Relaxed structures: C2/m CuAl(11-2) on Fm-3m LaMg3(110)

3 cells of CuAl(11-2) on 4 of LaMg3(110), with [021] along [1-10]; the film is strained by +1.1% and −3.2% in the plane and +1.1% along its normal. The learned potential PET-MAD placed the film on the substrate, for up to three pairs of terminations. DFT then relaxed up to 6 Å on each side of the interface, with the rest of the substrate held and the rest of the film rigid, and the same atoms of each slab alone.

The interface (75 Al, 75 Cu, 20 La and 60 Mg atoms), relaxed in r2SCAN+rVV10:
230
Lattice="10.5636 0 0 0 14.9391 0 0 0 38.4" pbc="T T F"
Mg 2.632 1.953 7.143
Mg 7.914 1.953 7.143
Mg 2.633 5.513 7.14
Mg 7.915 5.513 7.14
Mg 2.632 9.422 7.143
Mg 7.914 9.422 7.143
Mg 2.633 12.982 7.14
Mg 7.915 12.982 7.14
La 5.273 7.466 7.296
La 10.555 7.466 7.296
La 5.273 14.936 7.296
La 10.555 14.936 7.296
Mg 5.276 3.732 7.478
Mg 10.558 3.732 7.478
Mg 5.276 11.202 7.478
Mg 10.558 11.202 7.478
La 2.639 3.737 9.826
La 7.921 3.737 9.826
Mg 2.639 7.466 9.84
Mg 7.921 7.466 9.84
La 2.639 11.207 9.826
La 7.921 11.207 9.826
Mg 2.639 14.936 9.84
Mg 7.921 14.936 9.84
Mg 5.28 1.846 9.913
Mg 10.562 1.846 9.913
Mg -0.001 5.622 9.914
Mg 5.281 5.622 9.914
Mg 5.28 9.316 9.913
Mg 10.562 9.316 9.913
Mg -0.001 13.092 9.914
Mg 5.281 13.092 9.914
La 0 0 12.488
La 5.282 0 12.488
Mg 2.641 1.867 12.488
Mg 7.923 1.867 12.488
Mg 0 3.735 12.488
Mg 5.282 3.735 12.488
Mg 2.641 5.602 12.488
Mg 7.923 5.602 12.488
La 0 7.47 12.488
La 5.282 7.47 12.488
Mg 2.641 9.337 12.488
Mg 7.923 9.337 12.488
Mg 0 11.204 12.488
Mg 5.282 11.204 12.488
Mg 2.641 13.072 12.488
Mg 7.923 13.072 12.488
Mg 10.489 1.834 15
Mg 0.009 5.589 15.024
Mg 2.554 7.416 14.988
La 7.888 11.152 14.996
Mg 7.957 0.059 15.058
Mg 7.933 7.486 15.12
Mg 0.052 9.362 15.09
La 2.728 11.241 15.141
Mg 10.527 13.047 15.125
Mg 2.632 14.908 15.098
La 2.653 3.646 15.195
La 7.808 3.844 15.21
Mg 5.163 5.762 15.247
Mg 5.314 1.712 15.313
Mg 5.283 9.162 15.307
Mg 5.345 13.241 15.29
Mg 10.42 3.585 17.279
Mg 2.702 8.994 17.488
Mg 7.948 13.156 17.454
Mg 0.07 11.115 17.63
La 10.342 7.448 17.694
Mg 5.519 11.245 17.706
Mg 5.15 3.775 17.756
Mg 2.652 5.799 17.812
La 0.202 14.906 17.823
Mg 7.788 1.959 17.927
Mg 8.066 9.831 17.911
La 4.911 0.008 18.345
La 5.822 7.314 18.281
Mg 2.666 12.335 18.271
Mg 2.327 2.765 18.541
Mg 8.279 4.985 18.784
Cu 0.375 4.986 19.281
Cu 3.856 10.098 19.335
Cu 7.648 14.86 19.391
Cu 0.043 2.537 19.742
Cu 3.452 7.633 19.688
Cu 7.169 12.513 19.795
Cu 3.693 5.15 20.163
Al 9.747 9.366 20.161
Cu 6.946 10.151 20.206
Al 0.176 12.587 20.263
Al 6.056 4.272 20.399
Al 2.398 14.237 20.388
Cu 0.043 0.11 20.562
Cu 6.202 1.744 20.645
Al 1.572 6.574 20.631
Al 5.067 11.703 20.634
Cu 9.641 6.757 20.671
Al 8.693 1.607 20.766
Al 3.908 2.825 20.793
Cu 2.567 11.729 20.837
Al 7.46 7.992 20.948
Cu 1.646 3.96 21.128
Cu 5.018 8.975 21.136
Al 2.453 9.261 21.18
Al 9.675 4.23 21.29
Cu 8.701 13.803 21.307
Al 6.154 14.217 21.296
Cu 4.053 0.656 21.64
Al 1.511 1.549 21.649
Cu 7.554 5.703 21.599
Al 5.04 6.564 21.57
Al 8.52 11.354 21.63
Cu 0.466 10.71 21.761
Cu 7.568 3.266 22.213
Cu 0.478 8.241 22.184
Cu 4.029 13.239 22.231
Cu 7.553 0.837 22.822
Al 3.123 4.976 22.753
Cu 0.519 5.822 22.76
Al 6.511 9.942 22.838
Cu 4.021 10.802 22.765
Al 10.086 14.93 22.976
Al 5.502 2.276 23.114
Al 1.951 12.283 23.149
Al 9.028 7.242 23.165
Cu 3.036 2.491 23.296
Cu 6.539 7.454 23.336
Cu 10.016 12.442 23.308
Al 0.756 3.599 23.497
Al 4.194 8.545 23.451
Al 7.729 13.516 23.526
Cu 8.975 4.7 23.669
Al 6.465 4.912 23.737
Cu 1.911 9.686 23.66
Cu 5.44 14.657 23.692
Al 9.973 9.849 23.803
Al 2.93 14.88 23.753
Al 8.955 2.221 24.188
Cu 4.425 6.338 24.229
Al 1.906 7.176 24.166
Cu 7.932 11.287 24.24
Al 5.41 12.154 24.185
Cu 0.936 1.388 24.283
Cu 4.464 3.907 24.748
Cu 7.965 8.876 24.775
Cu 0.94 13.863 24.784
Cu 4.463 1.491 25.321
Cu 7.984 6.47 25.321
Cu 0.942 11.45 25.321
Al 6.989 0.634 25.351
Al 10.51 5.614 25.351
Al 3.468 10.593 25.351
Al 2.408 2.953 25.75
Al 5.93 7.932 25.75
Al 9.451 12.912 25.75
Cu 10.469 3.123 25.884
Cu 3.426 8.102 25.884
Cu 6.948 13.082 25.884
Al 8.164 4.246 26.046
Al 1.122 9.225 26.046
Al 4.643 14.205 26.046
Cu 2.334 0.386 26.206
Cu 5.855 5.366 26.206
Cu 9.376 10.345 26.206
Al 10.395 0.555 26.34
Al 3.353 5.535 26.34
Al 6.874 10.514 26.34
Al 5.831 2.839 26.717
Al 9.352 7.819 26.717
Al 2.31 12.798 26.717
Cu 8.355 2.013 26.764
Cu 1.312 6.992 26.764
Cu 4.834 11.972 26.764
Cu 1.311 4.569 27.268
Cu 4.832 9.549 27.268
Cu 8.354 14.529 27.268
Cu 1.321 2.118 27.822
Cu 4.842 7.097 27.822
Cu 8.363 12.077 27.822
Al 3.814 1.344 27.931
Al 7.335 6.323 27.931
Al 0.293 11.303 27.931
Al 9.863 3.588 28.312
Al 2.821 8.568 28.312
Al 6.342 13.548 28.312
Cu 7.338 3.785 28.36
Cu 0.295 8.764 28.36
Cu 3.817 13.744 28.36
Al 4.995 4.846 28.56
Al 8.516 9.826 28.56
Al 1.473 14.806 28.56
Cu 9.796 1.05 28.75
Cu 2.753 6.03 28.75
Cu 6.275 11.01 28.75
Al 7.305 1.166 28.889
Al 0.262 6.146 28.889
Al 3.783 11.126 28.889
Cu 5.314 2.639 29.303
Cu 8.835 7.618 29.303
Cu 1.792 12.598 29.303
Al 2.354 3.666 29.385
Al 5.875 8.646 29.385
Al 9.396 13.625 29.385
Cu 5.148 0.249 29.874
Cu 8.669 5.229 29.874
Cu 1.627 10.209 29.874
Cu 8.707 2.794 30.349
Cu 1.665 7.774 30.349
Cu 5.186 12.753 30.349
Al 0.872 1.777 30.526
Al 4.393 6.757 30.526
Al 7.914 11.736 30.526
Al 6.647 4.19 30.87
Cu 4.153 4.339 30.891
Al 10.168 9.17 30.87
Cu 7.674 9.318 30.891
Al 3.126 14.15 30.87
Cu 0.631 14.298 30.891
Al 3.68 1.882 30.996
Al 7.201 6.862 30.996
Al 0.159 11.842 30.996
Cu 6.719 1.679 31.25
Al 10.506 4.192 31.157
Cu 10.24 6.659 31.25
Al 3.464 9.172 31.157
Cu 3.198 11.639 31.25
Al 6.985 14.152 31.157
Al 9.116 0.651 31.356
Al 2.073 5.63 31.356
Al 5.594 10.61 31.356

The strained slab of C2/m CuAl(11-2) alone (75 Al and 75 Cu atoms), relaxed in r2SCAN+rVV10:
150
Lattice="10.5636 0 0 0 14.9391 0 0 0 25.6" pbc="T T F"
Cu 7.258 0.058 6.784
Cu 0.216 5.038 6.784
Cu 3.737 10.018 6.783
Cu 0.137 2.574 7.312
Cu 3.658 7.553 7.312
Cu 7.179 12.533 7.312
Cu 0.053 0.181 7.79
Cu 3.575 5.161 7.79
Cu 7.096 10.141 7.79
Al 8.58 1.672 7.967
Al 5.935 4.235 7.974
Al 1.537 6.652 7.968
Al 9.457 9.214 7.973
Al 5.059 11.631 7.967
Al 2.414 14.194 7.973
Al 3.701 2.804 8.125
Al 7.223 7.784 8.125
Al 0.18 12.764 8.125
Cu 6.051 1.777 8.152
Cu 9.572 6.757 8.152
Cu 2.53 11.737 8.152
Cu 1.558 4.024 8.579
Al 9.52 4.266 8.645
Cu 5.079 9.004 8.579
Al 2.478 9.246 8.645
Cu 8.6 13.984 8.579
Al 5.999 14.226 8.645
Cu 3.995 0.698 9.15
Al 1.497 1.534 9.11
Cu 7.517 5.678 9.15
Al 5.018 6.514 9.11
Cu 0.474 10.658 9.15
Al 8.539 11.494 9.11
Cu 7.537 3.236 9.648
Cu 0.495 8.216 9.648
Cu 4.016 13.195 9.648
Cu 7.538 0.833 10.182
Cu 0.496 5.812 10.183
Cu 4.017 10.792 10.182
Al 3.046 4.943 10.268
Al 6.568 9.923 10.268
Al 10.089 14.902 10.268
Al 5.471 2.281 10.58
Al 8.993 7.261 10.58
Al 1.95 12.241 10.58
Cu 3 2.466 10.788
Cu 6.522 7.446 10.788
Cu 10.043 12.425 10.788
Al 0.672 3.568 10.89
Al 4.194 8.547 10.89
Al 7.715 13.527 10.89
Cu 8.936 4.689 11.114
Cu 1.894 9.668 11.114
Cu 5.415 14.648 11.114
Al 6.421 4.87 11.211
Al 9.942 9.85 11.211
Al 2.9 14.829 11.211
Al 8.911 2.188 11.615
Al 1.868 7.168 11.615
Al 5.389 12.148 11.615
Cu 0.87 1.357 11.695
Cu 4.391 6.336 11.695
Cu 7.912 11.316 11.695
Cu 4.422 3.898 12.224
Cu 7.944 8.878 12.224
Cu 0.901 13.858 12.224
Al 6.953 0.629 12.787
Cu 4.427 1.486 12.756
Al 10.475 5.609 12.787
Cu 7.949 6.465 12.756
Al 3.432 10.588 12.787
Cu 0.906 11.445 12.756
Al 2.373 2.947 13.186
Al 5.894 7.927 13.186
Al 9.415 12.907 13.186
Cu 10.433 3.118 13.319
Cu 3.391 8.097 13.319
Cu 6.912 13.077 13.319
Al 8.128 4.24 13.482
Al 1.086 9.22 13.482
Al 4.607 14.2 13.482
Cu 2.298 0.381 13.641
Cu 5.819 5.361 13.641
Cu 9.341 10.34 13.641
Al 10.359 0.55 13.775
Al 3.317 5.53 13.775
Al 6.838 10.509 13.775
Cu 8.319 2.007 14.199
Al 5.795 2.834 14.152
Cu 1.276 6.987 14.199
Al 9.316 7.813 14.152
Cu 4.798 11.967 14.199
Al 2.274 12.793 14.152
Cu 1.275 4.564 14.703
Cu 4.796 9.544 14.703
Cu 8.318 14.524 14.703
Cu 1.285 2.112 15.257
Cu 4.806 7.092 15.257
Cu 8.327 12.072 15.257
Al 3.778 1.339 15.366
Al 7.299 6.318 15.366
Al 0.257 11.298 15.366
Al 9.827 3.583 15.747
Al 2.785 8.563 15.747
Al 6.306 13.543 15.747
Cu 7.302 3.78 15.795
Cu 0.26 8.759 15.795
Cu 3.781 13.739 15.795
Al 4.959 4.841 15.996
Al 8.48 9.821 15.996
Al 1.438 14.8 15.996
Cu 9.76 1.045 16.185
Cu 2.717 6.025 16.185
Cu 6.239 11.005 16.185
Al 7.269 1.161 16.325
Al 0.226 6.141 16.325
Al 3.748 11.121 16.325
Cu 5.278 2.633 16.739
Cu 8.799 7.613 16.739
Cu 1.756 12.593 16.739
Al 2.318 3.661 16.821
Al 5.839 8.64 16.821
Al 9.36 13.62 16.821
Cu 5.112 0.244 17.309
Cu 8.633 5.224 17.309
Cu 1.591 10.204 17.309
Cu 8.671 2.789 17.784
Cu 1.629 7.768 17.784
Cu 5.15 12.748 17.784
Al 0.836 1.772 17.961
Al 4.357 6.752 17.961
Al 7.878 11.731 17.961
Al 6.611 4.185 18.305
Cu 4.117 4.333 18.327
Al 10.132 9.165 18.305
Cu 7.638 9.313 18.327
Al 3.09 14.145 18.305
Cu 0.596 14.293 18.327
Al 3.644 1.877 18.431
Al 7.165 6.857 18.431
Al 0.123 11.836 18.431
Al 10.47 4.187 18.592
Al 3.428 9.167 18.592
Al 6.949 14.146 18.592
Cu 6.683 1.674 18.685
Cu 10.204 6.654 18.685
Cu 3.162 11.634 18.685
Al 9.08 0.646 18.791
Al 2.037 5.625 18.791
Al 5.558 10.605 18.791

The interface (75 Al, 75 Cu, 20 La and 60 Mg atoms), relaxed in r2SCAN+rVV10:
230
Lattice="10.5636 0 0 0 14.9391 0 0 0 38.4" pbc="T T F"
Mg 2.632 1.953 7.02
Mg 7.914 1.953 7.02
Mg 2.633 5.513 7.017
Mg 7.915 5.513 7.017
Mg 2.632 9.422 7.02
Mg 7.914 9.422 7.02
Mg 2.633 12.982 7.017
Mg 7.915 12.982 7.017
La 5.273 7.466 7.173
La 10.555 7.466 7.173
La 5.273 14.936 7.173
La 10.555 14.936 7.173
Mg 5.276 3.732 7.355
Mg 10.558 3.732 7.355
Mg 5.276 11.202 7.355
Mg 10.558 11.202 7.355
La 2.639 3.737 9.703
La 7.921 3.737 9.703
Mg 2.639 7.466 9.717
Mg 7.921 7.466 9.717
La 2.639 11.207 9.703
La 7.921 11.207 9.703
Mg 2.639 14.936 9.717
Mg 7.921 14.936 9.717
Mg 5.28 1.846 9.79
Mg 10.562 1.846 9.79
Mg -0.001 5.622 9.791
Mg 5.281 5.622 9.791
Mg 5.28 9.316 9.79
Mg 10.562 9.316 9.79
Mg -0.001 13.092 9.791
Mg 5.281 13.092 9.791
La 0 0 12.365
La 5.282 0 12.365
Mg 2.641 1.867 12.365
Mg 7.923 1.867 12.365
Mg 0 3.735 12.365
Mg 5.282 3.735 12.365
Mg 2.641 5.602 12.365
Mg 7.923 5.602 12.365
La 0 7.47 12.365
La 5.282 7.47 12.365
Mg 2.641 9.337 12.365
Mg 7.923 9.337 12.365
Mg 0 11.204 12.365
Mg 5.282 11.204 12.365
Mg 2.641 13.072 12.365
Mg 7.923 13.072 12.365
Mg 10.468 1.889 14.923
Mg 0.078 5.548 14.884
Mg 10.549 9.367 14.913
Mg 2.601 7.5 15.016
Mg 7.917 7.492 14.974
La 2.679 11.146 15.03
La 7.919 11.23 14.979
Mg 0.036 13.031 14.974
Mg 2.652 14.919 14.982
Mg 7.965 14.891 14.958
Mg 5.378 1.773 15.096
La 2.656 3.625 15.076
La 7.89 3.886 15.081
Mg 5.173 5.718 15.067
Mg 5.325 9.209 15.122
Mg 5.274 13.192 15.077
Mg 7.909 1.77 17.453
Mg 10.504 3.677 17.479
Mg 5.221 3.756 17.548
La 10.312 7.389 17.466
Mg 0.07 11.074 17.491
Mg 5.366 11.295 17.471
La 0.214 0.021 17.563
Mg 2.707 5.705 17.642
Mg 8.044 13.114 17.736
Mg 7.972 9.801 17.819
La 5.083 0.072 18.005
La 5.664 7.351 18.024
Mg 2.654 12.528 17.951
Mg 2.638 9.305 18.114
Mg 2.449 2.553 18.387
Mg 8.149 5.104 18.418
Cu 8.242 2.773 19.779
Cu 4.633 12.686 19.789
Al 8.284 0.353 19.939
Cu 1.185 7.739 19.858
Al 0.008 1.978 19.989
Cu 3.734 4.391 20.03
Al 1.142 5.308 19.971
Al 9.805 9.275 20.007
Al 6.935 11.782 19.983
Al 4.723 10.28 20.091
Al 2.668 14.268 20.057
Al 6.249 4.212 20.173
Al 3.4 6.881 20.157
Cu 7.193 9.289 20.221
Cu 0.129 14.375 20.345
Al 0.156 11.884 20.494
Cu 6.196 1.636 20.56
Cu 9.663 6.656 20.571
Cu 2.586 11.584 20.61
Al 3.78 1.823 20.708
Al 7.262 6.826 20.716
Cu 1.708 3.317 21.145
Al 9.494 4.251 21.118
Cu 8.614 13.254 21.092
Al 6.004 14.157 21.093
Cu 5.164 8.246 21.177
Al 2.466 9.209 21.178
Cu 8.679 10.849 21.586
Cu 1.629 0.907 21.691
Cu 5.16 5.859 21.669
Cu 5.101 3.465 22.212
Cu 8.658 8.464 22.21
Cu 1.6 13.426 22.204
Al 7.703 2.559 22.268
Al 0.631 7.567 22.302
Al 4.143 12.523 22.265
Al 3.056 4.939 22.54
Al 6.591 9.902 22.587
Cu 7.631 0.099 22.732
Cu 0.582 5.09 22.733
Al 10.114 14.879 22.669
Cu 4.11 10.049 22.776
Al 8.862 6.233 22.949
Al 1.77 11.194 22.934
Al 5.354 1.238 22.956
Cu 3.03 2.336 23.13
Cu 10.037 12.318 23.058
Al 0.502 2.552 23.208
Cu 6.545 7.316 23.153
Al 4.02 7.509 23.229
Al 7.541 12.488 23.202
Al 6.536 4.812 23.604
Al 10.024 9.83 23.624
Al 3.01 14.767 23.619
Cu 9.027 3.986 23.679
Cu 1.985 8.972 23.72
Cu 5.5 13.937 23.665
Cu 9.062 1.552 24.229
Cu 2.019 6.524 24.222
Cu 5.545 11.505 24.219
Cu 2.028 4.118 24.738
Al 4.538 3.288 24.798
Al 8.064 8.269 24.798
Cu 5.547 9.098 24.757
Al 1.001 13.238 24.784
Cu 9.05 14.071 24.759
Al 7.025 0.591 25.198
Al 10.546 5.571 25.198
Al 3.504 10.55 25.198
Cu 4.522 0.761 25.331
Cu 8.043 5.741 25.331
Cu 1.001 10.721 25.331
Al 2.217 1.884 25.494
Al 5.738 6.864 25.494
Al 9.259 11.843 25.494
Cu 10.472 3.004 25.654
Cu 3.429 7.984 25.654
Cu 6.951 12.964 25.654
Al 7.969 3.173 25.788
Al 0.927 8.153 25.788
Al 4.448 13.133 25.788
Al 10.433 0.511 26.186
Cu 5.913 4.638 26.215
Al 3.391 5.491 26.186
Cu 9.434 9.618 26.215
Al 6.912 10.471 26.186
Cu 2.392 14.598 26.215
Cu 5.924 2.213 26.736
Cu 9.445 7.193 26.736
Cu 2.403 12.173 26.736
Al 1.429 3.918 27.345
Cu 9.455 4.754 27.264
Al 4.95 8.898 27.345
Cu 2.413 9.733 27.264
Al 8.471 13.878 27.345
Cu 5.934 14.713 27.264
Al 3.902 1.25 27.753
Al 7.423 6.23 27.753
Al 0.381 11.21 27.753
Cu 1.38 1.417 27.857
Cu 4.901 6.397 27.857
Cu 8.422 11.377 27.857
Al 9.684 2.55 28.062
Al 2.642 7.529 28.062
Al 6.163 12.509 28.062
Cu 7.34 3.651 28.166
Cu 0.298 8.631 28.166
Cu 3.819 13.611 28.166
Al 4.833 3.811 28.319
Al 8.355 8.79 28.319
Al 1.312 13.77 28.319
Cu 9.834 0.302 28.747
Al 7.322 1.173 28.657
Cu 2.792 5.282 28.747
Al 0.28 6.153 28.657
Cu 6.313 10.261 28.747
Al 3.801 11.133 28.657
Cu 2.729 2.874 29.333
Cu 6.25 7.854 29.333
Cu 9.771 12.834 29.333
Cu 2.794 0.434 29.794
Al 8.84 4.585 29.814
Cu 6.315 5.414 29.794
Al 1.797 9.565 29.814
Cu 9.836 10.393 29.794
Al 5.318 14.545 29.814
Al 0.752 1.754 30.405
Cu 8.805 2.092 30.37
Al 4.274 6.733 30.405
Cu 1.763 7.071 30.37
Al 7.795 11.713 30.405
Cu 5.284 12.051 30.37
Cu 4.292 4.293 30.681
Cu 7.814 9.272 30.681
Cu 0.771 14.252 30.681
Al 6.653 3.304 30.768
Al 10.174 8.284 30.768
Al 3.132 13.263 30.768
Al 4.423 1.888 30.874
Al 7.945 6.867 30.874
Al 0.902 11.847 30.874
Al 1.811 4.587 30.975
Al 5.332 9.566 30.975
Al 8.854 14.546 30.975
Cu 6.755 0.981 31.144
Cu 10.276 5.96 31.144
Cu 3.233 10.94 31.144
Cu 10.272 3.591 31.532
Cu 3.23 8.57 31.532
Cu 6.751 13.55 31.532

The strained slab of C2/m CuAl(11-2) alone (75 Al and 75 Cu atoms), relaxed in r2SCAN+rVV10:
150
Lattice="10.5636 0 0 0 14.9391 0 0 0 25.6" pbc="T T F"
Cu 8.21 2.712 6.963
Cu 1.168 7.691 6.964
Cu 4.685 12.673 6.964
Al 8.292 0.367 7.211
Al 10.5 1.883 7.249
Al 1.252 5.344 7.209
Al 3.458 6.859 7.25
Al 4.773 10.326 7.208
Al 6.327 4.219 7.297
Al 9.847 9.197 7.296
Al 6.976 11.845 7.253
Al 2.793 14.172 7.291
Cu 3.671 4.355 7.394
Cu 7.189 9.34 7.393
Cu 0.146 14.319 7.392
Cu 6.126 1.702 7.661
Al 3.681 1.859 7.745
Cu 9.648 6.679 7.661
Al 7.202 6.846 7.743
Cu 2.605 11.655 7.662
Al 0.159 11.826 7.742
Al 9.489 4.284 8.152
Al 2.451 9.26 8.153
Al 5.963 14.247 8.151
Cu 1.63 3.287 8.268
Cu 5.149 8.269 8.267
Cu 8.671 13.248 8.269
Cu 1.633 0.867 8.733
Cu 5.156 5.848 8.733
Cu 8.677 10.828 8.731
Al 7.664 2.567 9.42
Cu 5.095 3.453 9.354
Al 0.62 7.547 9.42
Cu 8.616 8.433 9.353
Al 4.139 12.528 9.42
Cu 1.573 13.412 9.356
Al 3.058 4.907 9.73
Al 6.579 9.886 9.731
Al 10.1 14.866 9.73
Cu 7.619 0.093 9.863
Cu 0.577 5.074 9.863
Cu 4.099 10.054 9.863
Al 5.314 1.22 10.033
Al 8.834 6.198 10.031
Al 1.79 11.176 10.03
Cu 3.003 2.319 10.236
Cu 6.524 7.299 10.236
Cu 10.045 12.278 10.236
Al 0.493 2.524 10.314
Al 4.014 7.504 10.315
Al 7.535 12.484 10.315
Al 6.512 4.814 10.718
Al 10.032 9.794 10.719
Al 2.99 14.774 10.717
Cu 9.024 3.977 10.8
Cu 1.982 8.956 10.8
Cu 5.501 13.936 10.799
Cu 9.055 1.538 11.348
Cu 2.013 6.518 11.348
Cu 5.534 11.498 11.348
Al 4.521 3.265 11.908
Cu 2.006 4.102 11.861
Al 8.042 8.244 11.908
Cu 5.527 9.082 11.862
Al 1 13.224 11.908
Cu 9.048 14.061 11.862
Al 7.011 0.577 12.307
Al 10.532 5.556 12.307
Al 3.49 10.536 12.307
Cu 4.508 0.747 12.44
Cu 8.029 5.726 12.44
Cu 0.987 10.706 12.44
Al 2.203 1.869 12.602
Al 5.724 6.849 12.602
Al 9.245 11.829 12.602
Cu 10.458 2.99 12.762
Cu 3.415 7.97 12.762
Cu 6.936 12.949 12.762
Al 7.955 3.159 12.896
Al 0.913 8.139 12.896
Al 4.434 13.118 12.896
Al 10.419 0.497 13.294
Cu 5.899 4.624 13.324
Al 3.377 5.477 13.294
Cu 9.42 9.604 13.324
Al 6.898 10.456 13.294
Cu 2.377 14.584 13.324
Cu 5.91 2.199 13.844
Cu 9.431 7.178 13.844
Cu 2.389 12.158 13.844
Cu 9.441 4.739 14.373
Cu 2.398 9.719 14.373
Cu 5.92 14.698 14.373
Al 1.414 3.904 14.453
Al 4.936 8.883 14.453
Al 8.457 13.863 14.453
Al 3.888 1.236 14.861
Al 7.409 6.216 14.861
Al 0.367 11.195 14.861
Cu 1.366 1.403 14.966
Cu 4.887 6.383 14.966
Cu 8.408 11.362 14.966
Al 9.67 2.535 15.17
Al 2.628 7.515 15.17
Al 6.149 12.495 15.17
Cu 7.326 3.637 15.274
Cu 0.284 8.617 15.274
Cu 3.805 13.596 15.274
Al 4.819 3.796 15.427
Al 8.34 8.776 15.427
Al 1.298 13.756 15.427
Al 7.308 1.159 15.765
Al 0.266 6.139 15.765
Al 3.787 11.118 15.765
Cu 9.82 0.288 15.855
Cu 2.777 5.267 15.855
Cu 6.298 10.247 15.855
Cu 2.714 2.86 16.441
Cu 6.236 7.84 16.441
Cu 9.757 12.819 16.441
Cu 2.779 0.419 16.903
Al 8.825 4.571 16.922
Cu 6.301 5.399 16.903
Al 1.783 9.55 16.922
Cu 9.822 10.379 16.903
Al 5.304 14.53 16.922
Al 0.738 1.739 17.513
Cu 8.791 2.077 17.479
Al 4.259 6.719 17.513
Cu 1.749 7.057 17.479
Al 7.781 11.699 17.513
Cu 5.27 12.037 17.479
Cu 4.278 4.278 17.79
Cu 7.799 9.258 17.79
Cu 0.757 14.238 17.79
Al 6.639 3.289 17.877
Al 10.16 8.269 17.877
Al 3.118 13.249 17.877
Al 4.409 1.873 17.982
Al 7.931 6.853 17.982
Al 0.888 11.832 17.982
Al 1.797 4.572 18.084
Al 5.318 9.552 18.084
Al 8.839 14.532 18.084
Cu 6.74 0.966 18.252
Cu 10.262 5.946 18.252
Cu 3.219 10.926 18.252
Cu 10.258 3.576 18.64
Cu 3.216 8.556 18.64
Cu 6.737 13.536 18.64
